Relaxed surfaces of Ba6NbTlRu4O18 (P-3m1)

Miller indices refer to the conventional cell with roughly a = 5.8 Å, c = 15.6 Å. A slab's termination, or an adsorbate's site, needn't be the most stable one. Unless it was free, the lattice is the bulk crystal's, which may come from another functional.

A (0001) slab (24 Ba, 4 Nb, 72 O, 16 Ru and 4 Tl atoms), relaxed in r2SCAN+rVV10:
120
Lattice="5.7702 0 0 0 9.9942 0 0 0 46.877" pbc="T T F"
Tl 0 0.024 8.134
O 2.885 6.734 9.832
O 1.474 9.144 9.819
O 4.296 9.144 9.819
O 0 1.683 9.87
O 1.383 4.117 9.893
O 4.388 4.117 9.893
Ba 0 6.562 9.949
Ba 2.885 1.744 10.071
Ru 2.885 8.316 10.731
Ru 0 3.326 10.794
Ba 2.885 5.008 11.986
Ba 0 9.97 12.021
O 1.339 2.541 12.228
O 4.431 2.541 12.228
O 0 4.859 12.204
O 1.563 7.564 12.163
O 4.207 7.564 12.163
O 2.885 9.859 12.194
Ru 2.885 8.328 13.444
Ru 0 3.316 13.468
Ba 2.885 1.657 14.311
Ba 0 6.657 14.288
O 2.885 6.642 14.54
O 0 1.644 14.568
O 1.453 4.165 14.559
O 4.317 4.165 14.559
O 1.429 9.159 14.552
O 4.341 9.159 14.552
Nb 2.885 4.992 15.67
Nb 0 9.983 15.675
O 1.431 0.815 16.797
O 4.339 0.815 16.797
O 2.885 3.34 16.794
O 1.455 5.821 16.786
O 4.315 5.821 16.786
O 0 8.333 16.788
Ba 2.885 8.322 17.047
Ba 0 3.325 17.052
Ru 2.885 1.659 17.892
Ru 0 6.656 17.887
O 1.552 2.43 19.149
O 4.219 2.43 19.149
O 0 5.115 19.145
O 1.334 7.427 19.145
O 4.436 7.427 19.145
O 2.885 0.12 19.151
Ba 2.885 4.992 19.34
Ba 0 9.989 19.342
Ru 2.885 1.662 20.573
Ru 0 6.658 20.567
Ba 0 3.329 21.372
Ba 2.885 8.323 21.367
O 1.495 0.859 21.495
O 4.275 0.859 21.495
O 2.885 3.267 21.495
O 1.39 5.855 21.489
O 4.381 5.855 21.489
O 0 8.262 21.49
Tl 2.885 5.001 23.438
Tl 0 9.99 23.439
O 0 1.731 25.382
O 1.39 4.138 25.382
O 4.38 4.138 25.382
O 2.885 6.729 25.387
O 1.496 9.137 25.388
O 4.275 9.137 25.388
Ba 2.885 1.669 25.505
Ba 0 6.668 25.51
Ru 0 3.336 26.304
Ru 2.885 8.334 26.311
Ba 0 0.006 27.538
Ba 2.885 5.002 27.535
O 1.334 2.567 27.728
O 4.437 2.567 27.728
O 0 4.877 27.727
O 1.551 7.564 27.732
O 4.219 7.564 27.732
O 2.885 9.876 27.732
Ru 0 3.339 28.985
Ru 2.885 8.335 28.99
Ba 2.885 1.672 29.826
Ba 0 6.67 29.83
O 0 1.657 30.084
O 1.454 4.182 30.081
O 4.316 4.182 30.081
O 2.885 6.659 30.089
O 1.43 9.171 30.091
O 4.34 9.171 30.091
Nb 0 0.005 31.207
Nb 2.885 5.008 31.202
O 1.432 0.832 32.318
O 4.338 0.832 32.318
O 2.885 3.353 32.309
O 1.456 5.832 32.326
O 4.314 5.832 32.326
O 0 8.349 32.338
Ba 0 3.341 32.566
Ba 2.885 8.335 32.589
Ru 2.885 1.681 33.409
Ru 0 6.664 33.433
O 1.546 2.457 34.65
O 4.224 2.457 34.65
O 2.885 0.138 34.673
O 0 5.133 34.684
O 1.322 7.428 34.714
O 4.448 7.428 34.714
Ba 2.885 5.022 34.856
Ba 0 9.983 34.892
Ru 2.885 1.671 36.083
Ru 0 6.675 36.146
Ba 0 3.253 36.806
Ba 2.885 8.43 36.929
O 1.503 0.881 36.985
O 4.268 0.881 36.985
O 2.885 3.314 37.007
O 0 8.258 37.045
O 1.411 5.847 37.059
O 4.359 5.847 37.059
Tl 2.885 4.973 38.743

A (10-10) slab (36 Ba, 6 Nb, 108 O, 24 Ru and 6 Tl atoms), relaxed in r2SCAN+rVV10:
180
Lattice="5.7702 0 0 0 31.077 0 0 0 32.4571" pbc="T T F"
O 0 5.609 7.841
O 0 21.149 7.843
Ba 2.885 5.242 8.024
Ba 2.885 20.782 8.025
O 1.329 3.287 8.761
O 4.441 3.287 8.761
O 1.329 18.827 8.762
O 4.441 18.827 8.762
Ru 0 4.701 9.417
Ru 0 20.241 9.418
Ru 0 2.138 9.602
Ru 0 17.678 9.602
O 2.885 13.997 9.888
Ba 0 14.117 9.868
O 2.885 29.534 9.889
Ba 0 29.654 9.868
O 1.406 5.643 10.236
O 4.364 5.643 10.236
O 1.406 21.182 10.238
O 4.364 21.182 10.238
O 1.407 0.894 10.374
O 4.363 0.894 10.374
O 1.407 16.434 10.374
O 4.363 16.434 10.374
Tl 2.885 7.697 10.959
Tl 2.885 23.237 10.96
O 0 3.324 11.118
O 0 18.864 11.119
Ba 2.885 3.485 11.191
Nb 2.885 15.387 11.174
Ba 2.885 19.025 11.192
Nb 2.885 30.924 11.174
O 0 12.003 11.406
O 0 27.54 11.407
Ba 2.885 11.723 11.491
Ba 2.885 27.261 11.492
O 1.437 14.362 12.186
O 4.333 14.362 12.186
O 1.437 29.9 12.186
O 4.333 29.9 12.186
O 1.44 9.558 12.279
O 4.33 9.558 12.279
O 1.44 25.096 12.28
O 4.33 25.096 12.28
Ba 0 5.724 12.736
Ba 0 21.264 12.737
O 2.885 5.86 12.791
O 2.885 21.4 12.793
O 2.885 1.093 12.854
Ba 0 1.282 12.918
Ru 0 10.5 12.935
O 2.885 16.633 12.854
Ba 0 16.821 12.918
Ru 0 26.038 12.936
Ru 0 13.226 12.999
Ru 0 28.763 12.999
O 1.567 3.473 13.717
O 4.203 3.473 13.717
O 1.349 11.965 13.71
O 4.421 11.965 13.71
O 1.567 19.013 13.718
O 4.203 19.013 13.718
O 1.349 27.503 13.711
O 4.421 27.503 13.711
Ru 2.885 4.942 14.426
Ru 2.885 20.482 14.428
Ru 2.885 2.204 14.499
Ru 2.885 17.743 14.5
O 0 9.701 14.607
Ba 2.885 14.135 14.616
O 0 25.239 14.608
Ba 2.885 29.673 14.616
Ba 2.885 9.709 14.686
O 0 14.326 14.657
Ba 2.885 25.247 14.688
O 0 29.864 14.657
O 1.494 5.878 15.211
O 4.277 5.878 15.211
O 1.494 21.417 15.213
O 4.277 21.417 15.213
O 1.433 1.097 15.36
O 4.337 1.097 15.36
O 1.433 16.635 15.361
O 4.337 16.635 15.361
O 2.885 3.531 15.99
O 2.885 19.07 15.991
Ba 0 3.72 16.137
Ba 0 19.258 16.138
Nb 0 0 16.229
Tl 0 7.769 16.228
Nb 0 15.539 16.229
Tl 0 23.308 16.229
Ba 0 11.819 16.319
Ba 0 27.357 16.32
O 2.885 12.007 16.466
O 2.885 27.546 16.467
O 1.433 14.442 17.096
O 4.337 14.442 17.096
O 1.433 29.981 17.097
O 4.337 29.981 17.097
O 1.494 9.66 17.244
O 4.277 9.66 17.244
O 1.494 25.199 17.246
O 4.277 25.199 17.246
O 0 1.213 17.8
Ba 2.885 1.404 17.841
O 0 5.838 17.849
Ba 2.885 5.83 17.77
O 0 16.751 17.8
Ba 2.885 16.942 17.841
Ba 2.885 21.368 17.771
O 0 21.376 17.85
Ru 2.885 10.595 18.03
Ru 2.885 13.334 17.957
Ru 2.885 26.135 18.031
Ru 2.885 28.873 17.958
O 1.349 3.574 18.746
O 4.421 3.574 18.746
O 1.567 12.065 18.739
O 4.203 12.065 18.739
O 1.349 19.112 18.747
O 4.421 19.112 18.747
O 1.567 27.604 18.74
O 4.203 27.604 18.74
Ru 0 2.314 19.458
Ru 0 5.039 19.521
Ba 0 14.256 19.539
Ru 0 17.852 19.458
Ru 0 20.577 19.522
Ba 0 29.795 19.539
O 2.885 14.444 19.603
O 2.885 29.984 19.603
O 2.885 9.677 19.664
Ba 0 9.813 19.72
O 2.885 25.217 19.666
Ba 0 25.353 19.721
O 1.44 5.981 20.177
O 4.33 5.981 20.177
O 1.44 21.519 20.178
O 4.33 21.519 20.178
O 1.437 1.177 20.271
O 4.333 1.177 20.271
O 1.437 16.715 20.271
O 4.333 16.715 20.271
O 0 3.537 21.05
Ba 2.885 3.816 20.965
Ba 2.885 19.354 20.966
O 0 19.074 21.051
Nb 2.885 0.153 21.283
Ba 2.885 12.052 21.265
O 0 12.213 21.338
Nb 2.885 15.69 21.283
Ba 2.885 27.592 21.266
O 0 27.753 21.339
Tl 2.885 7.84 21.497
Tl 2.885 23.38 21.498
O 1.407 14.643 22.083
O 4.363 14.643 22.083
O 1.407 30.183 22.083
O 4.363 30.183 22.083
O 1.406 9.895 22.219
O 4.364 9.895 22.219
O 1.406 25.434 22.221
O 4.364 25.434 22.221
Ba 0 1.423 22.589
O 2.885 1.543 22.569
Ba 0 16.96 22.589
O 2.885 17.08 22.569
Ru 0 13.399 22.855
Ru 0 28.939 22.855
Ru 0 10.836 23.039
Ru 0 26.376 23.04
O 1.329 12.25 23.695
O 4.441 12.25 23.695
O 1.329 27.79 23.696
O 4.441 27.79 23.696
Ba 2.885 10.295 24.432
Ba 2.885 25.835 24.433
O 0 9.928 24.614
O 0 25.468 24.616

A (10-11) slab (36 Ba, 6 Nb, 108 O, 24 Ru and 6 Tl atoms), relaxed in r2SCAN+rVV10 with the first 66 atoms held:
180
Lattice="5.7702 0 0 0 32.6446 0 0 0 29.5835" pbc="T T F"
Ba 2.885 9.879 12.169
Ba 0 26.202 12.169
O 0 0.558 12.657
Ba 2.885 0.8 12.749
O 2.885 16.88 12.657
Ba 0 17.123 12.749
Tl 0 7.396 13.12
Tl 2.885 23.718 13.12
Ba 2.885 13.992 13.492
Ba 0 30.314 13.492
O 0 14.234 13.583
O 2.885 30.557 13.583
Ba 2.885 4.913 14.071
Ba 0 21.235 14.071
O 1.333 2.522 14.244
O 4.437 2.522 14.244
O 0 5.011 14.166
O 1.552 18.844 14.244
O 4.218 18.844 14.244
O 2.885 21.334 14.166
Ba 0 11.301 14.376
Ba 2.885 27.623 14.376
O 1.495 8.988 14.539
O 4.276 8.988 14.539
O 1.39 25.311 14.539
O 4.38 25.311 14.539
Ru 0 1.087 14.591
O 2.885 11.447 14.556
Ru 2.885 17.409 14.591
O 0 27.769 14.556
O 1.431 16.109 15.054
O 4.339 16.109 15.054
O 1.454 32.432 15.054
O 4.316 32.432 15.054
Ru 0 3.643 15.413
Ru 2.885 19.965 15.413
Nb 0 14.792 15.499
Nb 2.885 31.115 15.499
Ru 2.885 9.62 15.585
Ru 0 25.942 15.585
O 1.431 13.476 15.943
O 4.339 13.476 15.943
O 1.454 29.798 15.943
O 4.316 29.798 15.943
O 0 1.815 16.442
Ru 2.885 12.175 16.407
O 2.885 18.138 16.442
Ru 0 28.498 16.407
O 1.39 4.274 16.459
O 4.38 4.274 16.459
O 1.495 20.596 16.459
O 4.276 20.596 16.459
Ba 2.885 1.962 16.622
Ba 0 18.284 16.622
O 2.885 8.251 16.832
O 1.552 10.74 16.754
O 4.218 10.74 16.754
O 0 24.573 16.832
O 1.333 27.063 16.754
O 4.437 27.063 16.754
Ba 0 8.35 16.926
Ba 2.885 24.672 16.926
O 0 15.35 17.414
O 2.885 31.673 17.414
Ba 2.885 15.593 17.506
Ba 0 31.915 17.506
O 2.885 1.912 8.061
O 0 18.234 8.061
Ba 0 2.355 8.23
Ba 2.885 18.677 8.23
Tl 2.885 9.09 8.35
Tl 0 25.412 8.35
O 2.885 15.716 8.872
O 0 32.038 8.872
Ba 0 15.685 8.953
Ba 2.885 32.007 8.953
O 1.507 4.137 9.421
O 4.264 4.137 9.421
O 1.378 20.459 9.421
O 4.392 20.459 9.421
O 2.885 6.761 9.46
O 0 23.083 9.46
Ba 0 6.464 9.6
Ba 2.885 22.786 9.6
O 1.464 10.441 9.725
O 4.307 10.441 9.725
Ba 2.885 12.807 9.74
O 0 12.992 9.726
O 1.422 26.763 9.725
O 4.349 26.763 9.725
Ba 0 29.129 9.74
O 2.885 29.314 9.726
Ru 2.885 2.686 9.77
Ru 0 19.009 9.77
O 1.412 1.336 10.322
O 4.358 1.336 10.322
O 1.473 17.658 10.322
O 4.297 17.658 10.322
Ru 2.885 5.222 10.553
Ru 0 21.544 10.553
Ru 0 11.119 10.688
Nb 2.885 16.297 10.72
Ru 2.885 27.441 10.688
Nb 0 32.619 10.72
O 1.458 14.997 11.193
O 4.312 14.997 11.193
O 1.427 31.32 11.193
O 4.343 31.32 11.193
O 2.885 3.427 11.629
O 1.491 5.823 11.647
O 4.279 5.823 11.647
Ru 0 13.671 11.628
O 0 19.749 11.629
O 1.394 22.145 11.647
O 4.376 22.145 11.647
Ru 2.885 29.993 11.628
Ba 0 3.474 11.908
O 1.346 12.216 11.89
O 4.424 12.216 11.89
Ba 2.885 19.797 11.908
O 1.539 28.538 11.89
O 4.231 28.538 11.89
O 0 9.768 11.959
O 2.885 26.09 11.959
Tl 2.885 5.903 17.642
Tl 0 22.225 17.642
Ba 0 12.482 18.244
Ba 2.885 28.804 18.244
O 2.885 12.721 18.316
O 0 29.043 18.316
O 2.885 3.581 18.872
O 0 19.903 18.872
O 1.6 0.936 19.043
O 4.17 0.936 19.043
O 1.285 17.258 19.043
O 4.486 17.258 19.043
Ba 0 4.237 19.214
Ba 2.885 9.682 19.181
O 0 9.764 19.215
Ba 2.885 20.559 19.214
Ba 0 26.005 19.181
O 2.885 26.086 19.215
O 1.401 7.181 19.286
O 4.369 7.181 19.286
O 1.484 23.504 19.286
O 4.286 23.504 19.286
Ru 0 15.854 19.449
Ru 2.885 32.177 19.449
O 1.509 14.551 19.903
O 4.261 14.551 19.903
O 1.376 30.873 19.903
O 4.394 30.873 19.903
Nb 2.885 13.138 20.116
Nb 0 29.46 20.116
Ru 2.885 2.258 20.17
Ru 0 18.581 20.17
Ru 0 7.873 20.361
Ru 2.885 24.195 20.361
O 1.465 11.858 20.6
O 4.305 11.858 20.6
O 1.42 28.18 20.6
O 4.35 28.18 20.6
Ru 0 10.52 20.983
Ru 2.885 26.842 20.983
O 2.885 0.385 21.148
O 1.435 2.913 21.065
O 4.335 2.913 21.065
O 0 16.707 21.148
O 1.45 19.235 21.065
O 4.32 19.235 21.065
Ba 0 0.698 21.188
Ba 2.885 17.02 21.188
O 1.287 9.069 21.366
O 4.483 9.069 21.366
O 1.598 25.391 21.366
O 4.172 25.391 21.366
O 0 6.432 21.49
Ba 2.885 6.777 21.487
O 2.885 22.754 21.49
Ba 0 23.099 21.487

A (10-11) slab (36 Ba, 6 Nb, 108 O, 24 Ru and 6 Tl atoms, net moment 0.2 μB), relaxed in r2SCAN+rVV10 with the first 68 atoms held:
180
Lattice="5.7702 0 0 0 32.6446 0 0 0 30.1632" pbc="T T F"
Ba 0 8.35 12.169
Ba 2.885 24.672 12.169
O 0 15.35 12.657
Ba 2.885 15.593 12.749
O 2.885 31.673 12.657
Ba 0 31.915 12.749
Tl 2.885 5.866 13.12
Tl 0 22.189 13.12
Ba 0 12.462 13.492
Ba 2.885 28.784 13.492
O 2.885 12.705 13.583
O 0 29.027 13.583
Ba 0 3.383 14.071
Ba 2.885 19.705 14.071
O 1.552 0.992 14.244
O 4.218 0.992 14.244
O 2.885 3.482 14.166
O 1.333 17.314 14.244
O 4.437 17.314 14.244
O 0 19.804 14.166
Ba 2.885 9.771 14.376
Ba 0 26.093 14.376
O 1.39 7.458 14.539
O 4.38 7.458 14.539
O 1.495 23.781 14.539
O 4.276 23.781 14.539
O 0 9.917 14.556
Ru 0 15.88 14.591
O 2.885 26.24 14.556
Ru 2.885 32.202 14.591
O 1.454 14.579 15.054
O 4.316 14.579 15.054
O 1.431 30.902 15.054
O 4.339 30.902 15.054
Ru 2.885 2.113 15.413
Ru 0 18.435 15.413
Nb 2.885 13.263 15.499
Nb 0 29.585 15.499
Ru 0 8.09 15.585
Ru 2.885 24.412 15.585
O 1.454 11.946 15.943
O 4.316 11.946 15.943
O 1.431 28.268 15.943
O 4.339 28.268 15.943
O 2.885 0.285 16.442
Ru 0 10.645 16.407
O 0 16.608 16.442
Ru 2.885 26.968 16.407
O 1.495 2.744 16.459
O 4.276 2.744 16.459
O 1.39 19.067 16.459
O 4.38 19.067 16.459
Ba 0 0.432 16.622
Ba 2.885 16.754 16.622
O 0 6.721 16.832
O 1.333 9.211 16.754
O 4.437 9.211 16.754
O 2.885 23.043 16.832
O 1.552 25.533 16.754
O 4.218 25.533 16.754
Ba 2.885 6.82 16.926
Ba 0 23.142 16.926
O 2.885 13.82 17.414
O 0 30.143 17.414
Ba 0 14.063 17.506
Ba 2.885 30.385 17.506
Tl 0 4.336 17.877
Tl 2.885 20.659 17.877
O 0 0.395 8.063
Ba 2.885 0.838 8.229
Tl 0 7.571 8.354
Tl 2.885 23.873 8.376
O 2.885 30.519 8.874
O 0 13.916 8.975
Ba 2.885 14.062 9.026
Ba 0 30.492 8.95
O 1.379 2.618 9.424
O 4.391 2.618 9.424
O 0 5.241 9.467
Ba 0 21.055 9.491
O 2.885 21.546 9.456
Ba 2.885 4.945 9.603
O 1.575 18.914 9.562
O 4.195 18.914 9.562
O 1.428 8.909 9.738
O 4.342 8.909 9.738
O 1.465 25.259 9.735
O 4.305 25.259 9.735
Ba 2.885 27.608 9.74
O 0 27.811 9.736
Ru 0 1.168 9.773
Ba 0 11.294 9.777
O 2.885 11.489 9.772
Ru 2.885 17.494 9.888
O 1.455 16.075 10.257
O 4.315 16.075 10.257
O 1.474 32.463 10.323
O 4.296 32.463 10.323
Ru 0 3.701 10.556
Ru 2.885 20.081 10.626
Ru 2.885 9.577 10.713
Nb 0 14.809 10.656
Ru 0 25.924 10.698
Nb 2.885 31.1 10.722
O 1.447 13.482 11.25
O 4.323 13.482 11.25
O 1.456 29.803 11.194
O 4.314 29.803 11.194
O 0 1.905 11.632
Ru 0 28.478 11.631
O 1.395 4.3 11.651
O 4.376 4.3 11.651
Ru 2.885 12.153 11.664
O 2.885 18.196 11.692
O 1.477 20.665 11.703
O 4.294 20.665 11.703
Ba 0 18.231 11.836
Ba 2.885 1.949 11.906
O 1.548 10.674 11.914
O 4.222 10.674 11.914
O 1.347 27.028 11.896
O 4.423 27.028 11.896
O 2.885 8.219 11.968
O 0 24.587 11.976
Ba 2.885 10.95 18.233
Ba 0 27.29 18.241
O 0 11.125 18.334
O 2.885 27.521 18.325
O 0 1.973 18.878
Ba 2.885 2.18 18.945
O 2.885 18.243 18.946
Ba 0 18.343 18.936
O 1.549 15.748 19.038
O 4.221 15.748 19.038
O 1.314 32.074 19.048
O 4.456 32.074 19.048
Ba 0 8.257 19.171
O 2.885 8.354 19.233
Ba 2.885 24.55 19.167
O 1.482 5.847 19.299
O 4.288 5.847 19.299
Ru 2.885 14.337 19.331
O 0 24.708 19.275
O 1.409 22.18 19.35
O 4.361 22.18 19.35
Ru 0 30.663 19.433
O 1.455 12.993 19.739
O 4.315 12.993 19.739
O 1.51 29.394 19.877
O 4.261 29.394 19.877
Nb 2.885 27.983 20.119
Ru 0 0.678 20.218
Ru 2.885 16.913 20.249
Nb 0 11.689 20.339
Ru 2.885 6.472 20.389
Ru 0 22.819 20.42
O 1.477 10.414 20.736
O 4.293 10.414 20.736
O 1.471 26.758 20.655
O 4.299 26.758 20.655
Ru 0 25.451 21.037
O 1.452 1.325 21.106
O 4.319 1.325 21.106
Ru 2.885 8.968 21.055
O 2.885 14.96 21.212
Ba 0 15.303 21.248
O 1.448 17.533 21.163
O 4.322 17.533 21.163
O 0 31.467 21.164
Ba 2.885 31.754 21.237
O 1.307 24.039 21.404
O 4.463 24.039 21.404
O 2.885 5.05 21.516
Ba 0 5.317 21.484
O 1.566 7.59 21.464
O 4.204 7.59 21.464
O 0 21.479 21.642
Ba 2.885 21.758 21.558
Ba 2.885 12.446 21.997
O 0 12.564 22.009

A (10-11) slab (36 Ba, 6 Nb, 108 O, 24 Ru and 6 Tl atoms, net moment 0.6 μB), relaxed in r2SCAN+rVV10 with the first 70 atoms held:
180
Lattice="5.7702 0 0 0 32.6446 0 0 0 30.0715" pbc="T T F"
O 0 0.558 12.194
O 2.885 16.88 12.194
Ba 2.885 0.8 12.286
Ba 0 17.123 12.286
Tl 0 7.396 12.657
Tl 2.885 23.718 12.657
Ba 2.885 13.992 13.029
Ba 0 30.314 13.029
O 0 14.234 13.12
O 2.885 30.557 13.12
Ba 2.885 4.913 13.608
Ba 0 21.235 13.608
O 0 5.011 13.703
O 2.885 21.334 13.703
O 1.333 2.522 13.781
O 4.437 2.522 13.781
O 1.552 18.844 13.781
O 4.218 18.844 13.781
Ba 0 11.301 13.913
Ba 2.885 27.623 13.913
Ru 0 1.087 14.128
O 1.495 8.988 14.076
O 4.276 8.988 14.076
O 2.885 11.447 14.093
Ru 2.885 17.409 14.128
O 1.39 25.311 14.076
O 4.38 25.311 14.076
O 0 27.769 14.093
O 1.431 16.109 14.591
O 4.339 16.109 14.591
O 1.454 32.432 14.591
O 4.316 32.432 14.591
Ru 0 3.643 14.95
Ru 2.885 19.965 14.95
Nb 0 14.792 15.036
Nb 2.885 31.115 15.036
Ru 2.885 9.62 15.122
Ru 0 25.942 15.122
O 1.431 13.476 15.48
O 4.339 13.476 15.48
O 1.454 29.798 15.48
O 4.316 29.798 15.48
Ru 2.885 12.175 15.944
Ru 0 28.498 15.944
O 0 1.815 15.978
O 1.39 4.274 15.996
O 4.38 4.274 15.996
O 2.885 18.138 15.978
O 1.495 20.596 15.996
O 4.276 20.596 15.996
Ba 2.885 1.962 16.159
Ba 0 18.284 16.159
O 1.552 10.74 16.291
O 4.218 10.74 16.291
O 1.333 27.063 16.291
O 4.437 27.063 16.291
O 2.885 8.251 16.368
O 0 24.573 16.368
Ba 0 8.35 16.463
Ba 2.885 24.672 16.463
O 0 15.35 16.951
Ba 2.885 15.593 17.043
O 2.885 31.673 16.951
Ba 0 31.915 17.043
Tl 2.885 5.866 17.414
Tl 0 22.189 17.414
Ba 0 12.462 17.786
Ba 2.885 28.784 17.786
O 2.885 12.705 17.877
O 0 29.027 17.877
Tl 0 25.407 7.921
O 2.885 15.468 8.514
Ba 0 15.593 8.535
O 0 31.783 8.52
Ba 2.885 31.9 8.558
O 2.885 6.644 9.006
Ba 2.885 22.614 9.031
O 0 23.095 9.013
O 1.566 4.11 9.056
O 4.204 4.11 9.056
Ba 0 6.391 9.059
O 1.306 20.475 9.079
O 4.464 20.475 9.079
Ba 2.885 12.746 9.288
O 0 13.076 9.321
O 1.426 26.763 9.307
O 4.344 26.763 9.307
Ba 0 29.125 9.333
O 2.885 29.347 9.323
O 1.435 10.508 9.364
O 4.335 10.508 9.364
Ru 0 19.059 9.445
Ru 2.885 2.737 9.464
O 1.478 1.288 9.797
O 4.292 1.288 9.797
O 1.416 17.624 9.795
O 4.355 17.624 9.795
Ru 2.885 5.226 10.138
Nb 0 0.016 10.2
Nb 2.885 16.35 10.187
Ru 0 21.611 10.162
Ru 0 11.131 10.281
Ru 2.885 27.425 10.276
O 1.426 15.042 10.784
O 4.344 15.042 10.784
O 1.444 31.342 10.787
O 4.326 31.342 10.787
O 1.48 5.842 11.227
O 4.29 5.842 11.227
Ru 0 13.704 11.203
O 1.408 22.209 11.24
O 4.363 22.209 11.24
Ru 2.885 30.009 11.206
O 2.885 3.349 11.289
O 0 19.746 11.257
Ba 0 3.459 11.362
Ba 2.885 19.776 11.371
O 1.338 12.292 11.498
O 4.432 12.292 11.498
O 2.885 26.084 11.543
O 1.549 28.535 11.466
O 4.221 28.535 11.466
Ba 2.885 9.729 11.605
O 0 9.798 11.582
Ba 0 26.13 11.736
Ba 0 3.455 18.336
O 2.885 3.5 18.529
O 0 19.787 18.49
Ba 2.885 19.856 18.466
O 1.549 1.05 18.606
O 4.221 1.05 18.606
O 1.338 17.292 18.574
O 4.432 17.292 18.574
Ba 2.885 9.809 18.7
Ba 0 26.126 18.71
O 1.408 7.375 18.832
O 4.363 7.375 18.832
O 0 9.839 18.814
O 1.48 23.743 18.844
O 4.29 23.743 18.844
O 2.885 26.236 18.782
Ru 0 15.881 18.868
Ru 2.885 32.221 18.865
O 1.426 14.543 19.288
O 4.344 14.543 19.288
O 1.444 30.888 19.284
O 4.326 30.888 19.284
Ru 2.885 2.16 19.796
Ru 0 18.453 19.791
Ru 0 7.973 19.909
Nb 2.885 13.235 19.884
Ru 2.885 24.358 19.933
Nb 0 29.569 19.871
O 1.416 11.96 20.276
O 4.355 11.96 20.276
O 1.478 28.297 20.274
O 4.292 28.297 20.274
Ru 0 10.526 20.627
Ru 2.885 26.848 20.608
O 2.885 0.237 20.749
Ba 0 0.46 20.739
O 1.435 19.077 20.707
O 4.335 19.077 20.707
O 1.426 2.821 20.765
O 4.344 2.821 20.765
O 0 16.509 20.75
Ba 2.885 16.839 20.783
Ba 2.885 6.971 21.04
O 1.306 9.11 20.993
O 4.464 9.11 20.993
Ba 0 23.194 21.013
O 1.566 25.475 21.015
O 4.204 25.475 21.015
O 0 6.49 21.059
O 2.885 22.941 21.065
Ba 0 13.992 21.537
Ba 2.885 30.33 21.514
O 2.885 14.117 21.557
O 0 30.447 21.551
Tl 0 4.178 22.15
